Computed properties of Ge4Sb2S7 (R-3m)

Ge4Sb2S7 was modelled from Ge4Sb2Te7 (R-3m; itself a constructed crystal) by replacing Te by S.

VASP relaxed the cell in r2SCAN+rVV10, with PBE PAW potentials (S, Ge_d, Sb), a 500 eV cutoff, Gaussian smearing of 0.02 eV. That geometry also served for the hybrid HSE06 (VASP) and AK13 (VASP). A copy was also relaxed with rev-vdW-DF2 (VASP).

Computing times, on virtual CPUs of a shared AMD EPYC server
Method | k-points | One run
r2SCAN+rVV10 (VASP) | 7×7×7 | 5 min on 16 CPUs
rev-vdW-DF2 (VASP) | 7×7×7 | 2.5 min on 12 CPUs
AK13 (VASP) | 7×7×7 | 8.6 min on 2 CPUs
HSE06 (VASP) | 4×4×4 | 38 min on 16 CPUs
One run is the wall time to compute the 13-atom cell from scratch, at fixed geometry with those k-points, plus any analysis of its bands, orbitals and charges, which differs between methods.

Spin-orbit coupling is left out of the properties listed below, though the crystal holds Sb. The formation energy's elemental references include the S8 molecule. AK13 is Armiento and Kümmel's GGA for exchange, whose potential mimics the derivative discontinuity, with no correlation.

The crystal is trigonal (R-3m). Its primitive cell in extended XYZ format, in Å:
13
Lattice="-1.9165 3.3195 0 1.9165 3.3195 0 -1.9165 -1.1065 -21.7409" pbc="T T T"
Ge 0 2.213 -17.104
Ge -1.917 3.32 -4.637
Ge 0 2.213 -1.543
Ge -1.917 3.32 -20.197
Sb -1.917 1.107 -13.744
Sb 0 4.426 -7.997
S 0 0 0
S 0 2.213 -12.304
S -1.917 3.32 -9.437
S 0 2.213 -6.141
S -1.917 3.32 -15.599
S -1.917 1.107 -18.672
S 0 4.426 -3.069

Ge has 6 S at 2.68 to 2.71 Å; Sb has 6 S at 2.64 to 2.89 Å.

Property | Method and value
Band gap (eV) | r2SCAN+rVV10 gives 0.38, HSE06 gives 0.57, rev-vdW-DF2 gives 0.33, AK13 gives 0.84
Formation energy (eV/atom) | r2SCAN+rVV10 gives −0.258, rev-vdW-DF2 gives −0.355
Volume per atom (Å³) | r2SCAN+rVV10 gives 21.28, rev-vdW-DF2 gives 21.58
Harmonic-mean electron mass (m_e) | r2SCAN+rVV10 gives 0.241

In r2SCAN+rVV10 the gap is nearly direct; the valence edge is mainly S p and Ge s; the conduction edge is mainly Ge p and S s.